Relaxed crystal structures

Fe8Ni (I4/mmm), relaxed in r2SCAN:
{"group": "I4/mmm", "cell": {"a": 8.57, "c": 2.848}, "sites": [["Fe", "8h", 0.3334, 0.3334, 0], ["Fe", "8i", 0.3332, 0, 0], ["Ni", "2a", 0, 0, 0]]}

Fe8Ni (I4/mmm), relaxed in PBEsol:
{"group": "I4/mmm", "cell": {"a": 8.388, "c": 2.822}, "sites": [["Fe", "8h", 0.333, 0.333, 0], ["Fe", "8i", 0.3334, 0, 0], ["Ni", "2a", 0, 0, 0]]}

FeZn2 (Cmcm), relaxed in r2SCAN:
{"group": "Cmcm", "cell": {"a": 2.619, "b": 14.136, "c": 4.231}, "sites": [["Fe", "4c", 0, 0.0482, 0.25], ["Zn", "4c", 0, 0.3909, 0.25], ["Zn", "4c", 0, 0.7151, 0.25]]}

Mn4Al11 (P-1), no spin, relaxed in r2SCAN:
{"group": "P-1", "cell": {"a": 4.998, "b": 4.98, "c": 8.662, "alpha": 75.03, "beta": 90.36, "gamma": 80.1}, "sites": [["Mn", "2i", 0.282, 0.8456, 0.6011], ["Mn", "2i", 0.3358, 0.6105, 0.1313], ["Al", "1a", 0, 0, 0], ["Al", "2i", 0.0464, 0.8117, 0.3273], ["Al", "2i", 0.1525, 0.5322, 0.8714], ["Al", "2i", 0.2057, 0.2615, 0.3683], ["Al", "2i", 0.4398, 0.3252, 0.6266], ["Al", "2i", 0.4969, 0.1073, 0.125]]}

Fe8Ni (R-3), relaxed in r2SCAN:
{"group": "R-3", "cell": {"a": 6.981, "c": 7.416}, "sites": [["Ni", "3a", 0, 0, 0], ["Fe", "6c", 0, 0, 0.3329], ["Fe", "18f", 0.3334, -0.0003, 0.1113]]}
